Relaxed crystal structures

Hf11MoN16 (P-4), relaxed in r2SCANh:
{"group": "P-4", "cell": {"a": 6.718, "c": 6.568}, "sites": [["Mo", "1a", 0, 0, 0], ["Hf", "1d", 0.5, 0.5, 0.5], ["Hf", "2g", 0, 0.5, 0.7484], ["Hf", "4h", 0.3553, 0.7506, 0.8824], ["Hf", "4h", 0.8736, 0.2526, 0.3698], ["N", "4h", 0.065, 0.8229, 0.7004], ["N", "4h", 0.3204, 0.0619, 0.9437], ["N", "4h", 0.5691, 0.3145, 0.194], ["N", "4h", 0.8187, 0.57, 0.4402]]}

Hf11TiN16 (P-4), relaxed in r2SCANh:
{"group": "P-4", "cell": {"a": 6.678, "c": 6.686}, "sites": [["Ti", "1a", 0, 0, 0], ["Hf", "1d", 0.5, 0.5, 0.5], ["Hf", "2g", 0, 0.5, 0.7441], ["Hf", "4h", 0.3638, 0.7495, 0.877], ["Hf", "4h", 0.877, 0.2478, 0.3699], ["N", "4h", 0.0662, 0.8148, 0.6877], ["N", "4h", 0.3034, 0.0592, 0.9442], ["N", "4h", 0.5664, 0.3118, 0.1888], ["N", "4h", 0.8147, 0.5633, 0.4361]]}

Hf11SnN16 (P-4), relaxed in r2SCANh:
{"group": "P-4", "cell": {"a": 6.711, "c": 6.754}, "sites": [["Sn", "1a", 0, 0, 0], ["Hf", "1d", 0.5, 0.5, 0.5], ["Hf", "2g", 0, 0.5, 0.7473], ["Hf", "4h", 0.3718, 0.7467, 0.874], ["Hf", "4h", 0.8769, 0.2495, 0.3722], ["N", "4h", 0.0651, 0.8089, 0.6799], ["N", "4h", 0.3122, 0.0572, 0.9437], ["N", "4h", 0.566, 0.3127, 0.1879], ["N", "4h", 0.8121, 0.5606, 0.4349]]}

Hf12PN15 (R3), relaxed in r2SCANh:
{"group": "R3", "cell": {"a": 9.592, "c": 11.919}, "sites": [["P", "3a", 0, 0, 0.0723], ["N", "3a", 0, 0, 0.316], ["N", "3a", 0, 0, 0.5612], ["N", "3a", 0, 0, 0.8035], ["Hf", "9b", 0.1732, 0.9533, 0.2117], ["Hf", "9b", 0.1849, 0.2256, 0.9531], ["Hf", "9b", 0.1627, 0.956, 0.7083], ["Hf", "9b", 0.1555, 0.2044, 0.4552], ["N", "9b", 0.1239, 0.7481, 0.3136], ["N", "9b", 0.1245, 0.7553, 0.8117], ["N", "9b", 0.6313, 0.7533, 0.5627], ["N", "9b", 0.6195, 0.7493, 0.0638]]}

Hf12N15H (R3), relaxed in r2SCANh:
{"group": "R3", "cell": {"a": 9.355, "c": 12.031}, "sites": [["H", "3a", 0, 0, 0.0126], ["N", "3a", 0, 0, 0.3211], ["N", "3a", 0, 0, 0.5578], ["N", "3a", 0, 0, 0.8002], ["Hf", "9b", 0.1594, 0.9466, 0.2115], ["Hf", "9b", 0.1603, 0.2175, 0.9469], ["Hf", "9b", 0.1646, 0.95, 0.704], ["Hf", "9b", 0.165, 0.21, 0.456], ["N", "9b", 0.1213, 0.7425, 0.3137], ["N", "9b", 0.1293, 0.743, 0.8121], ["N", "9b", 0.6182, 0.7465, 0.5617], ["N", "9b", 0.6302, 0.7486, 0.0635]]}

Hf5TiN8 (I-4), no spin, relaxed in r2SCANh:
{"group": "I-4", "cell": {"a": 6.641, "c": 6.68}, "sites": [["Ti", "2a", 0, 0, 0], ["Hf", "2d", 0, 0.5, 0.75], ["Hf", "8g", 0.3681, 0.7475, 0.872], ["N", "8g", 0.0685, 0.813, 0.687], ["N", "8g", 0.3044, 0.0586, 0.9416]]}

ScHf11N16 (P2), relaxed in r2SCANh:
{"group": "P2", "cell": {"a": 9.547, "b": 6.709, "c": 9.406, "beta": 89.13}, "sites": [["Sc", "2e", 0.254, 0.7464, 0.7483], ["Hf", "1a", 0, -0.0027, 0], ["Hf", "1d", 0.5, 0.0009, 0.5], ["Hf", "1c", 0.5, 0.4914, 0], ["Hf", "1b", 0, 0.4969, 0.5], ["Hf", "2e", 0.2511, 0.2494, 0.2525], ["Hf", "2e", 0.0692, 0.8833, 0.3217], ["Hf", "2e", 0.5554, 0.8762, 0.8114], ["Hf", "2e", 0.6898, 0.1186, 0.0599], ["Hf", "2e", 0.1904, 0.1246, 0.5687], ["Hf", "2e", 0.0653, 0.3697, 0.8215], ["Hf", "2e", 0.5622, 0.3778, 0.3117], ["Hf", "2e", 0.2023, 0.625, 0.0714], ["Hf", "2e", 0.6884, 0.6265, 0.5591], ["N", "2e", 0.9692, 0.6813, 0.0759], ["N", "2e", 0.4381, 0.6951, 0.6256], ["N", "2e", 0.8735, 0.3091, 0.9392], ["N", "2e", 0.3747, 0.3128, 0.4431], ["N", "2e", 0.1918, 0.9431, 0.1276], ["N", "2e", 0.6889, 0.9416, 0.6222], ["N", "2e", 0.8787, 0.0595, 0.1897], ["N", "2e", 0.3763, 0.0646, 0.6928], ["N", "2e", 0.4403, 0.189, 0.1249], ["N", "2e", 0.9361, 0.192, 0.6218], ["N", "2e", 0.3743, 0.8054, 0.9441], ["N", "2e", 0.8768, 0.8116, 0.4372], ["N", "2e", 0.6922, 0.4383, 0.1209], ["N", "2e", 0.1862, 0.4409, 0.6298], ["N", "2e", 0.3811, 0.5561, 0.1956], ["N", "2e", 0.8746, 0.5669, 0.6916]]}

Hf24(CN)CN29 (P1), relaxed in r2SCANh:
{"group": "P1", "cell": {"a": 9.566, "b": 6.733, "c": 9.404, "alpha": 90.08, "beta": 89.09, "gamma": 90.12}, "sites": [["C", "1a", 0.9639, 0.6842, 0.0891], ["C", "1a", 0.4429, 0.6978, 0.6255], ["Hf", "1a", 0.2573, 0.7403, 0.7451], ["Hf", "1a", 0.7525, 0.7452, 0.2464], ["Hf", "1a", -0.0023, 0.9937, 0.0014], ["Hf", "1a", 0.4986, -0.003, 0.5007], ["Hf", "1a", 0.4994, 0.4921, -0.0008], ["Hf", "1a", 0.0007, 0.5002, 0.503], ["Hf", "1a", 0.2513, 0.2455, 0.2531], ["Hf", "1a", 0.749, 0.2511, 0.747], ["Hf", "1a", 0.07, 0.8782, 0.3159], ["Hf", "1a", 0.9273, 0.885, 0.6789], ["Hf", "1a", 0.5591, 0.8765, 0.8118], ["Hf", "1a", 0.4437, 0.8783, 0.1867], ["Hf", "1a", 0.6893, 0.1248, 0.0595], ["Hf", "1a", 0.3095, 0.1198, 0.9391], ["Hf", "1a", 0.1867, 0.1265, 0.5691], ["Hf", "1a", 0.8106, 0.1272, 0.4311], ["Hf", "1a", 0.0632, 0.3683, 0.8258], ["Hf", "1a", 0.939, 0.3675, 0.1815], ["Hf", "1a", 0.5613, 0.3736, 0.3115], ["Hf", "1a", 0.4401, 0.3727, 0.6868], ["Hf", "1a", 0.201, 0.623, 0.0737], ["Hf", "1a", 0.7993, 0.6233, 0.9294], ["Hf", "1a", 0.6849, 0.6265, 0.5608], ["Hf", "1a", 0.3149, 0.6241, 0.4354], ["N", "1a", 0.0271, 0.6809, 0.9342], ["N", "1a", 0.5667, 0.6932, 0.3699], ["N", "1a", 0.8714, 0.3077, 0.9404], ["N", "1a", 0.128, 0.3076, 0.061], ["N", "1a", 0.374, 0.31, 0.4434], ["N", "1a", 0.6269, 0.3112, 0.5551], ["N", "1a", 0.1948, 0.9456, 0.1265], ["N", "1a", 0.8066, 0.9442, 0.8717], ["N", "1a", 0.6928, 0.945, 0.6213], ["N", "1a", 0.3114, 0.9407, 0.3755], ["N", "1a", 0.873, 0.0594, 0.1906], ["N", "1a", 0.1206, 0.0576, 0.8106], ["N", "1a", 0.3718, 0.0632, 0.6934], ["N", "1a", 0.6244, 0.0611, 0.3059], ["N", "1a", 0.4409, 0.19, 0.1241], ["N", "1a", 0.558, 0.1911, 0.8736], ["N", "1a", 0.9376, 0.1951, 0.6217], ["N", "1a", 0.0626, 0.189, 0.3759], ["N", "1a", 0.3742, 0.8075, 0.9427], ["N", "1a", 0.6261, 0.808, 0.0567], ["N", "1a", 0.8761, 0.8135, 0.4336], ["N", "1a", 0.1215, 0.8121, 0.5653], ["N", "1a", 0.6877, 0.4401, 0.1226], ["N", "1a", 0.3056, 0.443, 0.8776], ["N", "1a", 0.1842, 0.4427, 0.6332], ["N", "1a", 0.8152, 0.4453, 0.3689], ["N", "1a", 0.3824, 0.5565, 0.1958], ["N", "1a", 0.6197, 0.5543, 0.805], ["N", "1a", 0.8746, 0.5696, 0.6928], ["N", "1a", 0.1289, 0.5631, 0.3129]]}

Hf11MoN16 (P2), relaxed in r2SCANh:
{"group": "P2", "cell": {"a": 6.643, "b": 6.68, "c": 6.771, "beta": 90.23}, "sites": [["Hf", "1a", 0, 0, 0], ["Hf", "1b", 0, 0.2538, 0.5], ["Hf", "1c", 0.5, 0.7653, 0], ["Hf", "2e", 0.1444, 0.6272, 0.247], ["Hf", "2e", 0.2511, 0.3855, 0.8676], ["Hf", "2e", 0.2546, 0.8725, 0.6189], ["Hf", "2e", 0.3704, 0.1342, 0.2452], ["Mo", "1d", 0.5, 0.4619, 0.5], ["N", "2e", 0.0629, 0.9418, 0.3165], ["N", "2e", 0.0654, 0.3166, 0.1905], ["N", "2e", 0.1853, 0.697, 0.9307], ["N", "2e", 0.1994, 0.5568, 0.5549], ["N", "2e", 0.3125, 0.0717, 0.9371], ["N", "2e", 0.3203, 0.1946, 0.5671], ["N", "2e", 0.4339, 0.8254, 0.3086], ["N", "2e", 0.4368, 0.4532, 0.1826]]}

Hf11WN16 (P2), no spin, relaxed in r2SCANh:
{"group": "P2", "cell": {"a": 6.6, "b": 6.732, "c": 6.818, "beta": 91.18}, "sites": [["Hf", "1a", 0, 0, 0], ["Hf", "1b", 0, 0.2611, 0.5], ["Hf", "1c", 0.5, 0.781, 0], ["Hf", "2e", 0.1503, 0.6349, 0.2424], ["Hf", "2e", 0.2516, 0.3871, 0.8759], ["Hf", "2e", 0.2541, 0.8759, 0.6148], ["Hf", "2e", 0.3723, 0.1428, 0.2523], ["W", "1d", 0.5, 0.4553, 0.5], ["N", "2e", 0.0606, 0.9412, 0.3166], ["N", "2e", 0.0636, 0.3251, 0.1952], ["N", "2e", 0.1849, 0.6998, 0.9304], ["N", "2e", 0.2144, 0.5562, 0.5503], ["N", "2e", 0.3079, 0.0792, 0.9445], ["N", "2e", 0.3186, 0.1919, 0.57], ["N", "2e", 0.4353, 0.8353, 0.3037], ["N", "2e", 0.4397, 0.4604, 0.1861]]}

Hf11RuN16 (P2), relaxed in r2SCANh:
{"group": "P2", "cell": {"a": 6.654, "b": 6.703, "c": 6.792, "beta": 90.15}, "sites": [["Hf", "1a", 0, 0, 0], ["Hf", "1b", 0, 0.7434, 0.5], ["Hf", "1c", 0.5, 0.223, 0], ["Hf", "2e", 0.1535, 0.366, 0.7508], ["Hf", "2e", 0.2459, 0.6087, 0.1367], ["Hf", "2e", 0.2596, 0.1264, 0.3825], ["Hf", "2e", 0.3676, 0.8557, 0.7566], ["Ru", "1d", 0.5, 0.5565, 0.5], ["N", "2e", 0.0581, 0.0572, 0.6858], ["N", "2e", 0.0676, 0.6742, 0.8068], ["N", "2e", 0.1897, 0.2992, 0.0662], ["N", "2e", 0.2053, 0.4397, 0.4461], ["N", "2e", 0.3092, 0.9186, 0.0596], ["N", "2e", 0.3136, 0.8042, 0.4332], ["N", "2e", 0.4319, 0.1594, 0.6963], ["N", "2e", 0.4441, 0.5415, 0.8107]]}

Hf11WN16 (P-4), relaxed in HSE06:
{"group": "P-4", "cell": {"a": 9.462, "c": 6.739}, "sites": [["W", "2g", 0, 0.5, 0.5545], ["Hf", "1a", 0, 0, 0], ["Hf", "1c", 0.5, 0.5, 0], ["Hf", "4h", 0.1965, 0.9519, 0.6207], ["Hf", "4h", 0.5645, 0.6851, 0.3738], ["Hf", "4h", 0.4372, 0.8283, 0.8697], ["Hf", "4h", 0.3073, 0.066, 0.1374], ["Hf", "4h", 0.253, 0.7485, 0.2382], ["N", "4h", 0.1916, 0.88, 0.9333], ["N", "4h", 0.1297, 0.9413, 0.3089], ["N", "4h", 0.5628, 0.6253, 0.6867], ["N", "4h", 0.3879, 0.8305, 0.5461], ["N", "4h", 0.6358, 0.6804, 0.0688], ["N", "4h", 0.4487, 0.875, 0.1843], ["N", "4h", 0.3681, 0.0653, 0.8261], ["N", "4h", 0.3111, 0.1321, 0.4543]]}

PdHf11N16 (P2), relaxed in r2SCANh:
{"group": "P2", "cell": {"a": 6.827, "b": 6.624, "c": 6.839, "beta": 93.72}, "sites": [["Hf", "1a", 0, 0, 0], ["Hf", "1b", 0, 0.749, 0.5], ["Hf", "1c", 0.5, 0.2328, 0], ["Hf", "2e", 0.1568, 0.3578, 0.7357], ["Hf", "2e", 0.2326, 0.5979, 0.1493], ["Hf", "2e", 0.2755, 0.1206, 0.3696], ["Hf", "2e", 0.3562, 0.8487, 0.776], ["Pd", "1d", 0.5, 0.5709, 0.5], ["N", "2e", 0.0439, 0.0543, 0.6957], ["N", "2e", 0.0725, 0.6669, 0.8116], ["N", "2e", 0.2001, 0.2963, 0.0528], ["N", "2e", 0.1934, 0.4293, 0.4363], ["N", "2e", 0.3112, 0.9133, 0.0716], ["N", "2e", 0.2996, 0.8033, 0.4538], ["N", "2e", 0.4245, 0.1514, 0.6953], ["N", "2e", 0.4543, 0.5417, 0.8074]]}

Hf11MoN16 (P2), relaxed in HSEsol:
{"group": "P2", "cell": {"a": 6.586, "b": 6.629, "c": 6.69, "beta": 90.06}, "sites": [["Hf", "1a", 0, 0, 0], ["Hf", "1b", 0, 0.2505, 0.5], ["Hf", "1c", 0.5, 0.7615, 0], ["Hf", "2e", 0.1403, 0.6259, 0.2484], ["Hf", "2e", 0.2507, 0.3833, 0.8691], ["Hf", "2e", 0.2553, 0.8713, 0.6194], ["Hf", "2e", 0.3721, 0.132, 0.2454], ["Mo", "1d", 0.5, 0.463, 0.5], ["N", "2e", 0.0658, 0.9441, 0.3194], ["N", "2e", 0.0689, 0.3111, 0.1858], ["N", "2e", 0.1821, 0.6976, 0.9282], ["N", "2e", 0.1946, 0.5522, 0.5588], ["N", "2e", 0.3167, 0.0655, 0.9326], ["N", "2e", 0.3234, 0.1961, 0.5698], ["N", "2e", 0.4303, 0.8188, 0.3129], ["N", "2e", 0.4348, 0.4538, 0.1809]]}
